Relaxed surfaces of ScPd5Sn (P4/mmm)

Miller indices refer to the conventional cell with roughly a = 4.0 Å, c = 7.4 Å. A slab's termination, or an adsorbate's site, needn't be the most stable one. Unless it was free, the lattice is the bulk crystal's, which may come from another functional.

A (001) slab (20 Pd, 4 Sc and 4 Sn atoms), relaxed in RPBE:
28
Lattice="5.7972 0 0 0 5.7972 0 0 0 29.9583" pbc="T T F"
Sn 2.899 0 7.662
Pd 1.384 1.515 9.248
Pd 4.413 1.515 9.248
Pd 1.384 4.283 9.248
Pd 4.413 4.283 9.248
Pd 2.899 0 11.15
Sc 0 0 11.203
Sc 2.899 2.899 11.203
Pd 0 2.899 11.273
Pd 1.462 1.437 13.214
Pd 4.336 1.437 13.214
Pd 1.462 4.36 13.214
Pd 4.336 4.36 13.214
Sn 2.899 0 15.005
Sn 0 2.899 14.953
Pd 1.437 1.462 16.744
Pd 4.36 1.462 16.744
Pd 1.437 4.336 16.744
Pd 4.36 4.336 16.744
Pd 2.899 0 18.686
Sc 0 0 18.755
Pd 0 2.899 18.809
Sc 2.899 2.899 18.755
Pd 1.515 1.384 20.71
Pd 4.283 1.384 20.71
Pd 1.515 4.413 20.71
Pd 4.283 4.413 20.71
Sn 0 2.899 22.296

A (001) slab with O added as an adsorbate (1 O, 40 Pd, 8 Sc and 8 Sn atoms), relaxed in RPBE with the first 30 atoms held:
57
Lattice="5.7972 5.7972 0 -5.7972 5.7972 0 0 0 29.9583" pbc="T T F"
Sn -2.899 5.797 6.412
Sn 2.899 5.797 6.412
Pd -1.384 1.515 7.998
Pd 1.384 1.515 7.998
Pd -1.384 4.283 7.998
Pd 1.384 4.283 7.998
Pd -1.384 7.312 7.998
Pd 1.384 7.312 7.998
Pd -1.384 10.08 7.998
Pd 1.384 10.08 7.998
Pd -2.899 5.797 9.9
Pd 2.899 5.797 9.9
Sc 0 0 9.953
Sc -2.899 2.899 9.953
Pd 0 2.899 10.023
Sc 2.899 2.899 9.953
Sc 0 5.797 9.953
Pd 0 8.696 10.023
Pd -4.336 4.36 11.964
Pd -1.462 4.36 11.964
Pd 1.462 4.36 11.964
Pd 4.336 4.36 11.964
Pd -4.336 7.234 11.964
Pd -1.462 7.234 11.964
Pd 1.462 7.234 11.964
Pd 4.336 7.234 11.964
Sn 0 2.899 13.703
Sn 0 8.696 13.703
Sn -2.899 5.797 13.755
Sn 2.899 5.797 13.755
Pd -1.436 1.462 15.502
Pd 1.435 1.464 15.513
Pd -1.435 4.333 15.513
Pd 1.436 4.335 15.502
Pd -1.435 7.261 15.513
Pd 1.436 7.26 15.502
Pd -1.436 10.132 15.502
Pd 1.435 10.131 15.513
Pd -2.899 5.797 17.395
Pd 2.899 5.797 17.45
Sc 2.899 2.927 17.509
Sc 0.029 5.797 17.509
Sc 5.769 5.797 17.509
Sc 2.899 8.667 17.509
Pd 0 2.899 17.59
Pd 0 8.696 17.59
Pd -4.287 4.409 19.508
Pd -1.51 4.409 19.508
Pd 1.51 4.408 19.474
Pd 4.287 4.408 19.474
Pd -4.287 7.186 19.508
Pd -1.51 7.186 19.508
Pd 1.51 7.186 19.474
Pd 4.287 7.186 19.474
O -2.899 5.797 20.465
Sn 0 2.899 21.087
Sn 0 8.696 21.087

A (001) slab with O added as an adsorbate (1 O, 40 Pd, 8 Sc and 8 Sn atoms), relaxed in RPBE with the first 30 atoms held:
57
Lattice="5.7972 5.7972 0 -5.7972 5.7972 0 0 0 29.9583" pbc="T T F"
Sn -2.899 5.797 6.412
Sn 2.899 5.797 6.412
Pd -1.384 1.515 7.998
Pd 1.384 1.515 7.998
Pd -1.384 4.283 7.998
Pd 1.384 4.283 7.998
Pd -1.384 7.312 7.998
Pd 1.384 7.312 7.998
Pd -1.384 10.08 7.998
Pd 1.384 10.08 7.998
Pd -2.899 5.797 9.9
Pd 2.899 5.797 9.9
Sc 0 0 9.953
Sc -2.899 2.899 9.953
Pd 0 2.899 10.023
Sc 2.899 2.899 9.953
Sc 0 5.797 9.953
Pd 0 8.696 10.023
Pd -4.336 4.36 11.964
Pd -1.462 4.36 11.964
Pd 1.462 4.36 11.964
Pd 4.336 4.36 11.964
Pd -4.336 7.234 11.964
Pd -1.462 7.234 11.964
Pd 1.462 7.234 11.964
Pd 4.336 7.234 11.964
Sn 0 2.899 13.703
Sn 0 8.696 13.703
Sn -2.899 5.797 13.755
Sn 2.899 5.797 13.755
Pd -1.438 1.465 15.485
Pd 1.438 1.465 15.485
Pd -1.443 4.346 15.523
Pd 1.443 4.346 15.523
Pd -1.44 7.259 15.492
Pd 1.44 7.259 15.492
Pd -1.442 10.135 15.501
Pd 1.442 10.135 15.501
Sc 0 0.007 17.485
Pd 0 2.894 17.531
Pd -2.934 5.845 17.471
Sc 0 5.825 17.492
Pd 2.934 5.845 17.471
Sc -2.904 8.681 17.487
Pd 0 8.69 17.54
Sc 2.904 8.681 17.487
Pd -4.291 4.369 19.434
Pd -1.512 4.396 19.427
Pd 1.512 4.396 19.427
Pd 4.291 4.369 19.434
Pd -1.518 7.201 19.446
Pd 1.518 7.201 19.446
Pd -4.336 7.169 19.534
Pd 4.336 7.169 19.534
O 0 1.597 21.082
Sn 0 8.681 21.078
Sn 0 3.589 21.462

A (001) slab (40 Pd, 8 Sc and 8 Sn atoms), relaxed in RPBE with the first 30 atoms held:
56
Lattice="5.7972 5.7972 0 -5.7972 5.7972 0 0 0 29.9583" pbc="T T F"
Sn -2.899 5.797 6.412
Sn 2.899 5.797 6.412
Pd -1.384 1.515 7.998
Pd 1.384 1.515 7.998
Pd -1.384 4.283 7.998
Pd 1.384 4.283 7.998
Pd -1.384 7.312 7.998
Pd 1.384 7.312 7.998
Pd -1.384 10.08 7.998
Pd 1.384 10.08 7.998
Pd -2.899 5.797 9.9
Pd 2.899 5.797 9.9
Sc 0 0 9.953
Sc -2.899 2.899 9.953
Pd 0 2.899 10.023
Sc 2.899 2.899 9.953
Sc 0 5.797 9.953
Pd 0 8.696 10.023
Pd -4.336 4.36 11.964
Pd -1.462 4.36 11.964
Pd 1.462 4.36 11.964
Pd 4.336 4.36 11.964
Pd -4.336 7.234 11.964
Pd -1.462 7.234 11.964
Pd 1.462 7.234 11.964
Pd 4.336 7.234 11.964
Sn 0 2.899 13.703
Sn 0 8.696 13.703
Sn -2.899 5.797 13.755
Sn 2.899 5.797 13.755
Pd -1.436 1.455 15.496
Pd 1.436 1.455 15.496
Pd -1.438 4.328 15.495
Pd 1.438 4.328 15.495
Pd -1.435 7.251 15.495
Pd 1.435 7.251 15.495
Pd -1.439 10.125 15.494
Pd 1.439 10.125 15.494
Pd -2.897 5.786 17.435
Pd 2.897 5.786 17.435
Sc 0 5.785 17.506
Sc -2.899 8.685 17.504
Sc 2.899 8.685 17.504
Sc 0 11.583 17.503
Pd 0 2.889 17.559
Pd 0 8.685 17.555
Pd -4.283 4.399 19.459
Pd -1.516 4.401 19.464
Pd 1.516 4.401 19.464
Pd 4.283 4.399 19.459
Pd -4.282 7.166 19.457
Pd -1.514 7.168 19.46
Pd 1.514 7.168 19.46
Pd 4.282 7.166 19.457
Sn 0 2.885 21.044
Sn 0 8.682 21.047

A (001) slab with OH added as an adsorbate (1 H, 1 O, 40 Pd, 8 Sc and 8 Sn atoms), relaxed in RPBE with the first 30 atoms held:
58
Lattice="5.7972 5.7972 0 -5.7972 5.7972 0 0 0 29.9583" pbc="T T F"
Sn -2.899 5.797 6.412
Sn 2.899 5.797 6.412
Pd -1.384 1.515 7.998
Pd 1.384 1.515 7.998
Pd -1.384 4.283 7.998
Pd 1.384 4.283 7.998
Pd -1.384 7.312 7.998
Pd 1.384 7.312 7.998
Pd -1.384 10.08 7.998
Pd 1.384 10.08 7.998
Pd -2.899 5.797 9.9
Pd 2.899 5.797 9.9
Sc 0 0 9.953
Sc -2.899 2.899 9.953
Pd 0 2.899 10.023
Sc 2.899 2.899 9.953
Sc 0 5.797 9.953
Pd 0 8.696 10.023
Pd -4.336 4.36 11.964
Pd -1.462 4.36 11.964
Pd 1.462 4.36 11.964
Pd 4.336 4.36 11.964
Pd -4.336 7.234 11.964
Pd -1.462 7.234 11.964
Pd 1.462 7.234 11.964
Pd 4.336 7.234 11.964
Sn 0 2.899 13.703
Sn 0 8.696 13.703
Sn -2.899 5.797 13.755
Sn 2.899 5.797 13.755
Pd -1.441 1.457 15.489
Pd 1.439 1.457 15.489
Pd -1.442 4.337 15.489
Pd 1.439 4.338 15.489
Pd -1.435 7.261 15.511
Pd 1.432 7.261 15.512
Pd -1.435 10.128 15.512
Pd 1.432 10.128 15.512
Pd -2.899 5.797 17.442
Pd 2.896 5.795 17.441
Sc 0 0.007 17.498
Sc -2.892 2.898 17.498
Pd -0.002 2.897 17.523
Sc 2.887 2.895 17.498
Sc -0.003 5.785 17.498
Pd -0.004 8.692 17.586
Pd -1.493 4.386 19.444
Pd 1.486 4.384 19.44
Pd -4.31 7.203 19.444
Pd 4.304 7.203 19.441
Pd -4.251 4.445 19.483
Pd 4.248 4.442 19.48
Pd -1.549 7.147 19.49
Pd 1.543 7.147 19.48
Sn 0.002 8.697 20.953
Sn -0.004 2.894 21.091
O -0.065 8.631 22.979
H 0.565 9.26 23.372
